Relaxed point defects in K4BaTa6Si4O26 (Amm2)

Each is one defect in a periodic cell, named by the atoms that it adds and removes. Nearby atoms may have rearranged, and its site needn't be the most stable one. Unless it was free, the lattice is the bulk crystal's, which may come from another functional.

Ce in place of one Ta atom (Ba3CeK12O78Si12Ta17, charge +3, atomic moments summing to 1.7 μB), loosely relaxed in r2SCAN:
123
Lattice="-7.7672 7.8325 -4.5573 -7.7672 -7.8325 -4.5573 -7.7672 0 9.1147" pbc="T T T"
O -13.787 1.462 -8.032
O -14.924 1.366 -7.337
O -11.401 2.499 -6.161
Ta -13.594 -1.913 -6.135
O -11.655 -2.126 -6.011
O -17.287 0.081 -5.719
O -9.862 0.054 -5.674
Ce -13.277 1.96 -5.725
O -13.649 -0.127 -5.399
K -11.663 -4.664 -4.615
K -7.76 4.664 -4.469
K -11.613 4.916 -4.456
O -13.754 -2.562 -4.212
O -9.509 -2.389 -4.212
O -9.394 2.363 -4.224
O -14.328 2.393 -3.859
Ba -7.76 0.009 -3.614
O -9.81 -6.378 -3.5
Ba -15.605 -0.099 -3.451
O -9.789 6.51 -3.498
O -11.805 2.452 -3.174
Si -10.179 2.564 -2.834
Si -5.478 2.553 -2.755
Si -13.233 -2.606 -2.69
Si -9.984 -2.607 -2.687
O -11.607 -2.674 -2.635
Si -5.473 -2.56 -2.643
Si -13.349 2.611 -2.601
O -9.865 4.018 -2.192
O -5.891 4.019 -2.241
O -9.437 -4.047 -2.119
O -13.764 -3.978 -2.014
O -13.531 4.07 -1.979
O -6.063 -3.883 -1.928
O -13.796 -1.373 -1.821
O -9.42 -1.423 -1.756
O -5.965 -1.283 -1.789
O -17.248 1.388 -1.804
O -9.745 1.417 -1.776
O -17.386 -1.424 -1.714
O -6.064 1.465 -1.723
O -7.774 5.817 -1.662
Ta -9.941 -5.914 -1.62
Ta -9.697 5.994 -1.635
O -13.64 1.465 -1.528
O -11.704 -5.684 -1.428
O -11.629 5.927 -1.399
O -3.877 0.06 -0.551
O -11.648 -0.264 -0.53
O -19.46 0.16 -0.469
Ta -21.382 -0.146 -0.44
Ta -13.592 -0.067 -0.251
Ta -17.493 0.031 -0.294
O -15.534 -0.026 -0.264
Ta -9.716 0.015 -0.325
Ta -5.811 0.07 -0.296
Ta -1.944 0.051 -0.319
O -7.785 0.081 -0.243
K -7.821 3.175 -0.053
K -15.589 -3.138 0.045
K -11.637 3.103 -0.017
K -15.507 3.168 0.008
K -11.664 -3.089 0.096
K -7.8 -3.035 0.078
O -9.441 -5.464 0.271
O -13.881 -5.444 0.346
O -9.485 5.516 0.35
O -13.888 5.515 0.354
O -9.937 1.374 1.043
O -17.511 1.454 1.013
O -13.552 -1.479 1.083
O -9.776 -1.377 1.051
O -21.237 -1.27 1.115
O -17.597 -1.336 1.068
O -5.753 -1.334 1.072
O -13.317 1.264 1.117
O -5.691 1.465 1.064
O -11.633 -5.289 1.749
Si -13.259 -5.285 1.823
Si -10.005 -5.263 1.789
Si -13.286 5.138 1.79
O -11.675 5.164 1.777
Si -10.057 5.231 1.833
O -13.779 3.713 2.32
O -17.374 -3.78 2.355
O -9.538 -3.834 2.374
O -9.525 3.807 2.375
O -17.06 3.88 2.399
O -13.733 -3.889 2.484
O -13.777 -6.496 2.761
O -7.83 1.75 2.843
O -13.773 6.271 2.847
Ta -17.523 -1.825 2.949
O -7.772 -1.794 2.896
O -15.437 1.68 2.895
Ta -17.317 1.91 2.892
Ta -9.798 1.869 2.923
Ta -5.979 1.91 2.93
O -11.646 -2.216 3.016
Ta -13.59 -1.926 2.999
Ta -9.731 -1.888 2.955
O -15.536 -1.789 2.986
Ta -5.778 -1.778 2.977
Ta -13.5 1.798 2.957
O -11.639 2.28 3.207
O -9.867 -0.006 3.441
O -13.4 -0.065 3.513
O -5.775 0.063 3.519
K -15.621 -4.562 4.418
K -11.661 -4.734 4.575
K -11.64 4.756 4.638
O -13.759 -2.447 4.942
O -9.518 -2.361 4.889
O -13.853 2.309 4.892
O -9.418 2.35 4.879
Ba -7.829 0.014 5.49
O -11.631 2.484 6.319
Si -9.987 -2.593 6.424
Si -10.016 2.59 6.359
O -11.613 -2.683 6.453
O -9.528 -1.358 7.35
O -9.451 1.462 7.366
O -7.756 -0.027 8.795

Ce in place of one Ta atom (Ba3CeK12O78Si12Ta17, charge +2, atomic moments summing to 0.8 μB), loosely relaxed in r2SCAN:
123
Lattice="-7.7672 7.8325 -4.5573 -7.7672 -7.8325 -4.5573 -7.7672 0 9.1147" pbc="T T T"
O -11.628 -2.147 -6.27
Ta -13.58 -1.869 -6.27
Ta -13.571 1.892 -6.244
O -11.64 2.171 -6.14
O -17.592 -0.001 -5.717
O -13.496 0.002 -5.714
O -9.788 0.017 -5.723
K -11.622 -4.647 -4.47
K -7.803 -4.601 -4.501
K -11.635 4.596 -4.536
K -7.811 4.658 -4.543
O -13.59 -2.564 -4.386
O -13.711 2.471 -4.314
O -9.736 -2.323 -4.213
O -9.59 2.4 -4.245
Ba -15.599 0.027 -3.841
Ba -7.771 -0.053 -3.671
O -9.913 -6.431 -3.519
O -9.922 6.425 -3.517
Si -13.359 -2.669 -2.813
Si -13.278 2.551 -2.764
Si -10.162 -2.479 -2.662
Si -5.491 -2.533 -2.709
Si -10.028 2.536 -2.7
O -11.656 2.454 -2.615
Si -5.479 2.554 -2.607
O -11.799 -2.26 -2.428
O -13.669 -4.122 -2.234
O -5.964 -4.002 -2.228
O -6.024 4.009 -2.228
O -9.751 -3.958 -2.146
O -14.324 -1.613 -2.071
O -13.733 3.965 -2.126
O -9.583 3.992 -2.142
O -14 1.345 -1.967
O -9.44 -1.36 -1.755
O -9.295 1.404 -1.813
O -7.782 -5.977 -1.672
O -6.091 -1.418 -1.717
O -17.194 -1.325 -1.741
O -17.104 1.373 -1.714
O -6.084 1.407 -1.676
Ta -9.743 -5.963 -1.647
Ta -9.75 5.936 -1.638
O -7.769 6.038 -1.644
O -11.645 -5.714 -1.358
O -11.648 5.622 -1.398
Ce -13.329 -0.294 -0.66
O -3.876 -0.008 -0.729
O -19.475 -0.008 -0.62
O -11.445 0.398 -0.62
Ta -21.532 -0.013 -0.308
Ta -17.708 0.024 -0.349
Ta -9.562 0.042 -0.281
Ta -5.763 -0.036 -0.26
Ta -2.02 -0.009 -0.308
O -7.685 -0.025 -0.097
K -15.604 3.328 -0.055
K -15.561 -3.315 0.009
K -7.762 -3.165 -0.011
K -7.731 3.165 -0.042
K -11.557 -3.355 0.108
K -11.646 3.144 0.089
O -13.808 5.413 0.349
O -9.474 -5.5 0.366
O -13.759 -5.418 0.369
O -9.468 5.489 0.361
O -14.989 0.626 0.824
O -13.5 -1.695 0.994
O -21.244 -1.442 0.961
O -9.896 -1.373 1.009
O -17.422 -1.343 0.978
O -21.235 1.4 0.985
O -17.543 1.409 0.992
O -13.9 1.398 0.984
O -9.677 1.481 1.03
O -5.589 -1.442 1.064
O -5.587 1.325 1.097
Si -13.245 -5.331 1.892
Si -9.991 -5.316 1.883
Si -13.262 5.269 1.858
Si -10.005 5.315 1.87
O -11.636 5.358 1.902
O -11.616 -5.441 1.957
O -17.277 -3.823 2.398
O -9.594 -3.844 2.418
O -17.308 3.845 2.367
O -13.695 3.812 2.435
O -9.562 3.881 2.477
O -13.678 -3.931 2.58
O -13.895 -6.529 2.749
O -13.895 6.418 2.79
Ta -17.487 -1.859 2.9
Ta -13.572 -1.936 2.899
Ta -9.734 -1.855 2.903
Ta -5.803 -1.92 2.94
O -7.767 -1.833 2.876
Ta -17.486 1.9 2.913
Ta -9.683 1.895 2.91
O -11.675 2.116 2.876
O -15.533 -1.845 3.004
O -7.747 1.809 3
Ta -5.772 1.809 2.971
O -11.646 -2.161 3.092
O -15.525 1.885 3.059
Ta -13.58 1.911 3.109
O -13.493 0.007 3.278
O -9.81 0.016 3.394
O -5.735 -0.05 3.491
K -11.666 -4.628 4.637
K -11.604 4.666 4.638
O -13.785 -2.268 4.912
O -9.498 -2.309 4.886
O -9.6 2.355 4.896
O -13.702 2.274 4.975
Ba -7.793 -0.014 5.417
O -11.636 -2.506 6.449
Si -10.016 -2.534 6.397
Si -10.013 2.562 6.44
O -11.634 2.562 6.551
O -9.418 -1.393 7.366
O -9.408 1.398 7.372
O -7.831 -0.015 9.031

Ce in place of one Ta atom (Ba3CeK12O78Si12Ta17, atomic moments summing to 0.9 μB), loosely relaxed in r2SCAN:
123
Lattice="-7.7672 7.8325 -4.5573 -7.7672 -7.8325 -4.5573 -7.7672 0 9.1147" pbc="T T T"
O -15.696 1.444 -6.166
Ce -13.515 1.818 -6.182
Ta -13.545 -1.885 -6.124
O -11.627 -2.229 -6.025
O -11.484 2.382 -5.92
O -17.594 -0.006 -5.666
O -9.837 0.006 -5.687
O -13.446 -0.196 -5.284
K -11.668 -4.672 -4.576
K -11.67 4.746 -4.485
O -13.787 -2.647 -4.238
O -9.472 -2.38 -4.226
O -9.37 2.344 -4.208
O -14.019 2.454 -4.061
Ba -7.741 0.012 -3.672
Ba -15.555 0.037 -3.583
O -9.919 -6.398 -3.518
O -9.833 6.434 -3.504
O -11.661 2.49 -2.818
Si -10.038 2.525 -2.757
Si -13.265 -2.598 -2.721
O -11.635 -2.561 -2.7
Si -10.012 -2.554 -2.724
Si -5.51 -2.512 -2.704
Si -13.283 2.591 -2.656
Si -5.506 2.575 -2.742
O -5.991 4.038 -2.271
O -9.63 3.978 -2.154
O -9.539 -4.001 -2.141
O -6.132 -3.853 -2.086
O -13.724 -3.974 -2.011
O -13.603 4.037 -2
O -13.84 -1.361 -1.864
O -17.218 -1.41 -1.771
O -9.422 -1.405 -1.77
O -6.019 -1.266 -1.813
O -17.251 1.401 -1.774
O -9.489 1.392 -1.756
Ta -9.818 -5.896 -1.651
O -13.801 1.435 -1.666
O -6.065 1.472 -1.714
Ta -9.694 5.896 -1.647
O -7.771 6.028 -1.627
O -11.693 -5.684 -1.404
O -11.626 5.78 -1.413
O -19.405 -0.064 -0.648
O -11.645 -0.087 -0.631
O -3.883 0.01 -0.582
Ta -17.497 -0.004 -0.315
Ta -13.585 -0.034 -0.309
Ta -9.721 -0.009 -0.303
Ta -5.817 0.041 -0.286
Ta -1.942 0.016 -0.293
Ta -21.349 0.052 -0.317
O -15.531 -0.011 -0.211
O -7.769 0.023 -0.174
K -15.566 -3.147 0.021
K -11.651 -3.139 0.033
K -7.773 -3.108 0.048
K -11.657 3.147 0.012
K -7.803 3.106 0.006
K -15.514 3.156 0.031
O -13.861 -5.397 0.325
O -9.518 -5.435 0.321
O -9.487 5.44 0.332
O -13.842 5.527 0.371
O -21.18 1.605 0.732
O -13.479 -1.469 1.011
O -17.62 -1.399 1.037
O -9.838 -1.416 1.035
O -13.376 1.34 1.047
O -17.641 1.398 1.031
O -9.911 1.387 1.042
O -5.694 -1.372 1.064
O -5.68 1.455 1.057
O -21.192 -1.205 1.173
Si -13.299 -5.288 1.827
O -11.672 -5.278 1.836
Si -10.046 -5.259 1.831
O -11.655 5.278 1.847
Si -10.03 5.258 1.839
Si -13.282 5.257 1.856
O -17.3 -3.829 2.396
O -9.553 -3.841 2.427
O -17.191 3.849 2.374
O -13.733 3.786 2.352
O -9.552 3.823 2.407
O -13.769 -3.888 2.488
O -13.855 -6.558 2.635
Ta -17.485 -1.864 2.915
Ta -13.577 -1.899 2.915
Ta -9.738 -1.873 2.919
O -15.531 -1.786 2.912
O -7.768 -1.804 2.906
O -15.486 1.758 2.878
Ta -13.545 1.846 2.91
O -7.799 1.782 2.869
Ta -17.431 1.887 2.905
Ta -9.757 1.874 2.925
Ta -5.876 1.899 2.942
O -13.855 6.347 2.885
O -11.65 -2.213 3.041
Ta -5.824 -1.823 2.957
O -11.644 2.228 3.146
O -13.432 -0.029 3.409
O -9.848 -0.005 3.433
O -5.75 0.032 3.492
K -15.544 -4.641 4.543
K -11.557 -4.591 4.528
K -15.504 4.703 4.566
K -11.72 4.77 4.619
O -13.768 -2.329 4.886
O -9.524 -2.343 4.893
O -13.819 2.297 4.885
O -9.46 2.349 4.892
Ba -7.8 -0.019 5.473
Si -10.016 -2.572 6.413
O -11.646 2.57 6.376
Si -10.02 2.573 6.385
O -11.645 -2.613 6.46
O -9.478 -1.389 7.364
O -9.477 1.406 7.356
O -7.777 0.024 8.945

Ce in place of one Ta atom (Ba3CeK12O78Si12Ta17, charge -2, atomic moments summing to 0.9 μB), relaxed in r2SCAN:
123
Lattice="-7.7672 7.8325 -4.5573 -7.7672 -7.8325 -4.5573 -7.7672 0 9.1147" pbc="T T T"
O -13.428 -1.096 -7.876
Ce -13.465 1.762 -6.231
O -11.629 -2.253 -6.054
Ta -13.578 -1.86 -6.081
O -11.398 2.468 -5.884
O -9.846 0.005 -5.687
O -17.759 -0.027 -5.644
O -13.4 -0.269 -5.145
K -11.669 -4.678 -4.561
K -7.781 -4.62 -4.49
K -7.742 4.71 -4.514
K -11.685 4.755 -4.488
O -13.797 -2.737 -4.245
O -9.507 -2.387 -4.219
O -9.339 2.332 -4.182
O -14.023 2.425 -4.062
Ba -7.743 0.008 -3.68
Ba -15.582 0.075 -3.647
O -9.939 -6.418 -3.535
O -9.835 6.433 -3.512
O -11.661 2.562 -2.797
Si -13.302 -2.621 -2.721
O -11.669 -2.581 -2.689
Si -10.042 -2.587 -2.713
Si -5.486 -2.511 -2.7
Si -13.299 2.592 -2.665
Si -10.029 2.566 -2.743
Si -5.504 2.594 -2.742
O -6.003 4.06 -2.311
O -9.566 -4.02 -2.141
O -6.1 -3.829 -2.067
O -9.572 3.999 -2.15
O -13.801 -3.971 -1.996
O -13.712 4.011 -2
O -13.868 -1.359 -1.892
O -17.207 -1.412 -1.772
O -9.447 -1.413 -1.785
O -6.001 -1.234 -1.849
O -17.253 1.398 -1.764
O -9.522 1.399 -1.752
O -13.769 1.425 -1.658
O -6.063 1.496 -1.708
O -7.926 -6.264 -1.64
Ta -9.758 -5.992 -1.641
Ta -9.734 5.973 -1.619
O -7.783 6.087 -1.597
O -11.665 5.636 -1.472
O -11.713 -5.606 -1.434
O -19.398 -0.095 -0.651
O -11.649 -0.128 -0.628
O -3.886 -0.007 -0.595
Ta -13.585 -0.053 -0.325
Ta -17.492 -0.009 -0.306
Ta -9.719 -0.019 -0.318
Ta -5.811 0.04 -0.297
Ta -1.933 0.013 -0.296
Ta -21.344 0.079 -0.323
O -15.531 -0.011 -0.198
O -7.773 0.014 -0.21
K -15.574 -3.154 0.023
K -11.64 -3.165 0.03
K -7.771 -3.168 0.005
K -15.505 3.138 0.031
K -11.66 3.146 0.007
K -7.819 3.094 -0.013
O -9.546 -5.451 0.334
O -13.863 -5.385 0.32
O -9.509 5.429 0.335
O -13.83 5.532 0.379
O -21.156 1.678 0.595
O -13.496 -1.498 0.999
O -17.607 -1.41 1.04
O -9.82 -1.431 1.02
O -13.367 1.315 1.043
O -17.64 1.391 1.04
O -9.906 1.377 1.033
O -5.692 1.449 1.048
O -5.712 -1.377 1.052
Si -13.313 -5.302 1.827
Si -10.057 -5.268 1.841
Si -10.027 5.254 1.847
O -11.683 -5.285 1.865
Si -13.283 5.249 1.867
O -11.652 5.27 1.87
O -13.731 3.769 2.336
O -9.551 -3.852 2.432
O -17.274 -3.836 2.401
O -9.537 3.821 2.407
O -17.118 3.859 2.352
O -13.79 -3.915 2.507
O -13.866 -6.615 2.564
Ta -17.507 -1.87 2.929
Ta -13.581 -1.915 2.91
Ta -9.725 -1.873 2.906
O -15.531 -1.787 2.938
O -7.774 -1.784 2.917
Ta -5.803 -1.848 2.947
O -15.46 1.745 2.899
O -7.797 1.747 2.89
Ta -13.528 1.831 2.907
Ta -17.427 1.903 2.923
Ta -9.728 1.867 2.917
Ta -5.813 1.898 2.944
O -13.857 6.317 2.915
O -11.649 -2.23 3.007
O -11.632 2.233 3.137
O -13.414 -0.045 3.405
O -9.878 -0.01 3.428
O -5.713 0.019 3.48
K -11.517 -4.545 4.532
K -11.752 4.805 4.652
O -13.733 -2.335 4.881
O -9.52 -2.347 4.883
O -13.795 2.283 4.884
O -9.465 2.35 4.892
Ba -7.794 -0.025 5.421
Si -9.984 -2.573 6.411
O -11.641 2.587 6.392
Si -10.014 2.576 6.388
O -11.613 -2.596 6.466
O -9.474 1.399 7.344
O -9.445 -1.385 7.351
O -7.774 0.032 8.957

Ga in place of one Ta atom (Ba3GaK12O78Si12Ta17, charge -2), loosely relaxed in r2SCAN:
123
Lattice="-7.7672 7.8325 -4.5573 -7.7672 -7.8325 -4.5573 -7.7672 0 9.1147" pbc="T T T"
Ta -13.57 -1.88 -6.176
Ta -13.57 1.879 -6.176
O -11.655 -2.2 -6.008
O -11.655 2.198 -6.008
O -17.594 -0.001 -5.659
O -13.477 -0.001 -5.664
O -9.854 -0.001 -5.652
K -11.663 -4.685 -4.521
K -7.757 -4.673 -4.537
K -11.662 4.681 -4.521
K -7.757 4.671 -4.537
O -13.808 -2.385 -4.217
O -9.49 -2.384 -4.215
O -13.807 2.386 -4.217
O -9.491 2.382 -4.215
Ba -7.728 -0.001 -3.678
Ba -15.483 -0.002 -3.561
O -9.86 -6.427 -3.504
O -9.86 6.424 -3.504
Si -10.027 -2.566 -2.71
Si -5.511 -2.57 -2.734
Si -13.285 -2.539 -2.69
O -11.651 -2.546 -2.694
Si -13.285 2.536 -2.69
O -11.65 2.542 -2.692
Si -10.026 2.563 -2.709
Si -5.511 2.568 -2.734
O -13.735 -4.003 -2.145
O -9.551 -3.999 -2.131
O -5.984 -3.999 -2.134
O -13.735 4 -2.142
O -9.551 3.996 -2.13
O -5.984 3.997 -2.134
O -17.256 -1.401 -1.765
O -13.872 -1.385 -1.765
O -9.442 -1.4 -1.766
O -6.053 -1.402 -1.764
O -17.256 1.399 -1.765
O -13.872 1.38 -1.767
O -9.441 1.397 -1.766
O -6.054 1.4 -1.764
Ta -9.724 -5.96 -1.62
O -7.769 -6.042 -1.641
Ta -9.724 5.958 -1.62
O -7.769 6.04 -1.642
O -11.646 -5.643 -1.438
O -11.646 5.64 -1.439
O -19.432 -0.001 -0.599
O -11.644 -0.001 -0.581
O -3.875 -0.001 -0.601
Ga -13.592 -0.002 -0.355
Ta -21.313 -0.001 -0.304
Ta -17.381 -0.001 -0.286
Ta -9.811 -0.002 -0.326
Ta -5.859 -0.002 -0.304
Ta -1.945 -0.002 -0.299
O -15.549 -0.001 -0.165
O -7.752 -0.002 -0.177
K -15.496 -3.074 -0.01
K -11.682 -3.09 0.036
K -7.766 -3.137 0.02
K -15.497 3.073 -0.009
K -11.682 3.089 0.037
K -7.765 3.134 0.021
O -13.828 -5.451 0.34
O -9.48 -5.451 0.344
O -13.828 5.45 0.341
O -9.48 5.448 0.344
O -13.46 -1.403 1.037
O -9.832 -1.413 1.048
O -13.461 1.4 1.036
O -9.832 1.41 1.047
O -21.219 -1.409 1.051
O -17.647 -1.414 1.053
O -5.664 -1.406 1.051
O -21.219 1.406 1.051
O -17.648 1.412 1.053
O -5.663 1.402 1.051
Si -13.288 -5.255 1.844
O -11.659 -5.251 1.842
Si -10.033 -5.26 1.843
O -11.659 5.249 1.842
Si -13.288 5.253 1.845
Si -10.033 5.258 1.843
O -17.311 -3.835 2.43
O -13.772 -3.84 2.438
O -9.538 -3.838 2.428
O -17.311 3.833 2.43
O -13.772 3.837 2.438
O -9.538 3.835 2.428
O -13.841 -6.44 2.784
Ta -13.568 -1.835 2.828
Ta -13.569 1.833 2.827
O -13.842 6.437 2.785
Ta -17.488 -1.87 2.926
Ta -9.736 -1.876 2.921
Ta -5.807 -1.882 2.926
O -15.551 -1.759 2.917
O -7.76 -1.778 2.915
O -15.552 1.757 2.918
O -7.76 1.775 2.915
Ta -17.489 1.869 2.927
Ta -9.736 1.873 2.92
Ta -5.807 1.88 2.925
O -11.64 -2.197 3.089
O -11.64 2.194 3.089
O -13.468 -0.001 3.476
O -9.824 -0.001 3.457
O -5.701 -0.001 3.452
K -11.658 -4.692 4.582
K -11.658 4.689 4.582
O -13.828 -2.377 4.891
O -9.47 -2.381 4.898
O -13.827 2.375 4.891
O -9.471 2.379 4.898
Ba -7.762 -0.002 5.464
O -11.646 -2.571 6.401
Si -10.021 -2.574 6.398
O -11.646 2.569 6.402
Si -10.021 2.571 6.399
O -9.462 -1.401 7.348
O -9.462 1.398 7.348
O -7.772 -0.001 8.93

Ga in place of one Ta atom (Ba3GaK12O78Si12Ta17), loosely relaxed in r2SCAN:
123
Lattice="-7.7672 7.8325 -4.5573 -7.7672 -7.8325 -4.5573 -7.7672 0 9.1147" pbc="T T T"
Ta -13.568 -1.873 -6.203
Ta -13.574 1.895 -6.199
O -11.633 -2.177 -6.132
O -11.648 2.187 -6.04
O -17.591 -0.003 -5.69
O -13.472 0.005 -5.698
O -9.809 -0.002 -5.708
K -11.685 -4.644 -4.483
K -7.768 -4.624 -4.55
K -11.672 4.635 -4.527
K -7.79 4.661 -4.534
O -13.764 2.42 -4.251
O -13.758 -2.379 -4.242
O -9.561 -2.37 -4.238
O -9.527 2.383 -4.225
Ba -15.494 0.001 -3.709
Ba -7.738 -0.047 -3.693
O -9.905 -6.428 -3.52
O -9.908 6.426 -3.509
Si -13.309 -2.564 -2.697
Si -10.057 -2.544 -2.71
Si -5.511 -2.545 -2.746
Si -13.269 2.494 -2.703
O -11.638 2.526 -2.654
Si -5.516 2.546 -2.672
Si -10.019 2.554 -2.699
O -11.681 -2.46 -2.621
O -13.718 -4.043 -2.187
O -5.965 -4.002 -2.191
O -9.6 -3.992 -2.15
O -13.735 3.938 -2.1
O -9.531 3.99 -2.129
O -5.997 3.989 -2.133
O -13.839 1.252 -1.887
O -14.018 -1.459 -1.772
O -9.426 -1.387 -1.783
O -9.406 1.378 -1.784
O -7.769 -6.023 -1.665
O -6.093 -1.419 -1.746
O -17.148 -1.341 -1.729
O -17.135 1.37 -1.733
O -6.116 1.378 -1.748
O -7.763 6.043 -1.66
Ta -9.73 -5.97 -1.639
Ta -9.73 5.946 -1.625
O -11.645 -5.663 -1.422
O -11.638 5.609 -1.425
O -3.918 -0.005 -0.66
O -19.451 -0.013 -0.639
O -11.624 0.033 -0.586
Ga -13.46 -0.161 -0.533
Ta -21.529 -0.002 -0.272
Ta -17.687 0.036 -0.33
Ta -9.78 0 -0.329
Ta -5.908 -0.035 -0.277
Ta -2.075 -0.008 -0.309
O -7.772 -0.036 -0.129
K -15.504 -3.208 0.009
K -11.606 -3.223 0.047
K -7.771 -3.163 0.009
K -15.562 3.208 -0.023
K -7.762 3.155 0.014
K -11.735 3.085 0.082
O -13.784 -5.471 0.35
O -9.469 -5.49 0.353
O -13.784 5.447 0.36
O -9.459 5.494 0.368
O -14.857 0.601 0.501
O -13.371 -1.51 0.975
O -21.225 -1.423 1.013
O -17.503 -1.362 0.983
O -9.847 -1.418 1.029
O -21.199 1.397 1.023
O -17.639 1.41 1.014
O -9.793 1.437 1.01
O -13.755 1.503 0.988
O -5.649 -1.444 1.053
O -5.652 1.366 1.056
O -11.622 -5.404 1.909
Si -13.252 -5.309 1.862
Si -9.996 -5.306 1.863
Si -13.251 5.294 1.871
Si -9.992 5.314 1.878
O -11.621 5.377 1.914
O -9.572 -3.857 2.43
O -17.31 -3.84 2.38
O -17.33 3.836 2.396
O -13.688 -3.878 2.463
O -13.693 3.863 2.473
O -9.554 3.87 2.46
O -13.874 -6.474 2.79
Ta -13.543 -1.862 2.781
O -13.874 6.461 2.794
Ta -17.455 -1.876 2.899
Ta -9.729 -1.871 2.907
Ta -5.805 -1.925 2.931
O -15.525 -1.834 2.891
O -7.753 -1.836 2.914
O -7.76 1.806 2.939
Ta -5.788 1.837 2.93
Ta -17.497 1.885 2.928
Ta -9.708 1.875 2.888
O -11.674 2.136 2.917
O -15.555 1.84 2.982
Ta -13.603 1.877 2.967
O -11.628 -2.175 3.103
O -13.493 0.01 3.382
O -9.804 0.006 3.405
O -5.714 -0.032 3.441
K -11.694 -4.613 4.596
K -11.639 4.65 4.625
O -13.813 -2.323 4.879
O -9.48 -2.332 4.902
O -9.581 2.347 4.879
O -13.768 2.354 4.913
Ba -7.778 -0.017 5.403
O -11.649 -2.517 6.427
Si -10.026 -2.548 6.401
Si -10.037 2.545 6.411
O -11.66 2.531 6.496
O -9.445 -1.397 7.373
O -9.438 1.383 7.353
O -7.828 0.002 9.016

Ga in place of one Ta atom (Ba3GaK12O78Si12Ta17, charge +2), loosely relaxed in r2SCAN:
123
Lattice="-7.7672 7.8325 -4.5573 -7.7672 -7.8325 -4.5573 -7.7672 0 9.1147" pbc="T T T"
Ta -13.59 -1.869 -6.213
Ta -13.589 1.87 -6.21
O -11.641 -2.167 -6.141
O -11.641 2.166 -6.141
O -17.628 -0.002 -5.698
O -13.478 0 -5.672
O -9.821 -0.001 -5.718
K -7.822 -4.681 -4.536
K -11.653 -4.627 -4.503
K -11.652 4.618 -4.504
K -7.82 4.678 -4.535
O -13.762 -2.403 -4.26
O -13.759 2.404 -4.257
O -9.568 -2.363 -4.242
O -9.571 2.363 -4.24
Ba -15.586 -0.004 -3.787
Ba -7.823 0 -3.626
O -9.925 -6.44 -3.52
O -9.922 6.433 -3.521
Si -13.298 -2.582 -2.732
Si -5.504 -2.571 -2.655
Si -10.047 -2.545 -2.707
Si -10.046 2.542 -2.704
Si -13.296 2.568 -2.725
O -11.676 -2.463 -2.616
O -11.674 2.463 -2.609
Si -5.502 2.568 -2.649
O -13.752 -4.015 -2.157
O -9.59 -4 -2.169
O -9.582 3.995 -2.166
O -6.002 -4.006 -2.131
O -13.758 3.995 -2.14
O -5.998 4.005 -2.125
O -14.01 -1.438 -1.831
O -9.388 -1.402 -1.783
O -6.112 -1.393 -1.76
O -13.998 1.405 -1.838
O -9.384 1.397 -1.784
O -7.782 -6.053 -1.656
O -17.16 -1.358 -1.746
O -17.158 1.356 -1.745
O -6.105 1.393 -1.747
O -7.781 6.051 -1.66
Ta -9.751 -5.954 -1.644
Ta -9.751 5.948 -1.644
O -11.655 -5.62 -1.415
O -11.655 5.611 -1.421
Ga -13.264 -0.02 -0.958
O -11.521 0 -0.694
O -3.918 -0.01 -0.707
O -19.495 0.001 -0.642
Ta -17.727 -0.002 -0.369
Ta -21.553 0.002 -0.289
Ta -9.675 -0.001 -0.311
Ta -5.848 -0.006 -0.276
Ta -2.074 -0.003 -0.321
O -7.741 -0.002 -0.13
K -15.534 -3.229 0.013
K -7.778 -3.169 0.006
K -15.535 3.224 0.013
K -7.776 3.162 0.008
K -11.692 -3.11 0.096
K -11.699 3.099 0.1
O -13.803 -5.485 0.346
O -13.803 5.475 0.348
O -9.48 -5.493 0.351
O -9.478 5.489 0.35
O -14.359 0.017 0.787
O -21.245 -1.401 1.014
O -17.493 -1.366 0.977
O -9.82 -1.42 1.022
O -5.638 -1.414 1.045
O -13.552 -1.199 1.043
O -21.248 1.4 1.017
O -17.489 1.363 0.978
O -9.82 1.416 1.024
O -5.63 1.395 1.049
O -13.563 1.217 1.053
Si -13.262 -5.275 1.847
Si -13.261 5.275 1.849
O -11.635 -5.358 1.91
Si -10.006 -5.298 1.86
Si -10.005 5.294 1.859
O -11.634 5.355 1.908
O -13.702 -3.785 2.338
O -9.565 -3.858 2.442
O -17.303 -3.829 2.381
O -17.302 3.826 2.379
O -13.701 3.789 2.353
O -9.563 3.855 2.444
O -13.883 -6.407 2.817
O -13.879 6.414 2.811
Ta -17.494 -1.876 2.903
Ta -9.7 -1.874 2.903
Ta -5.791 -1.88 2.931
O -15.524 -1.807 2.944
O -7.761 -1.804 2.917
O -7.758 1.797 2.915
Ta -17.492 1.875 2.905
Ta -9.699 1.87 2.905
Ta -5.787 1.865 2.932
O -11.671 -2.149 2.998
Ta -13.582 -1.881 3.048
O -15.523 1.807 2.952
O -11.669 2.147 3.008
Ta -13.578 1.887 3.06
O -9.816 -0.002 3.417
O -5.705 -0.008 3.438
O -13.497 0.001 3.519
K -11.645 -4.677 4.63
K -11.644 4.671 4.629
O -13.78 -2.41 4.925
O -9.547 -2.351 4.883
O -9.539 2.346 4.886
O -13.79 2.404 4.937
Ba -7.786 -0.001 5.428
Si -10.028 -2.558 6.406
Si -10.026 2.555 6.406
O -11.654 -2.552 6.47
O -11.652 2.55 6.466
O -9.444 -1.399 7.36
O -9.448 1.396 7.363
O -7.851 -0.003 8.997
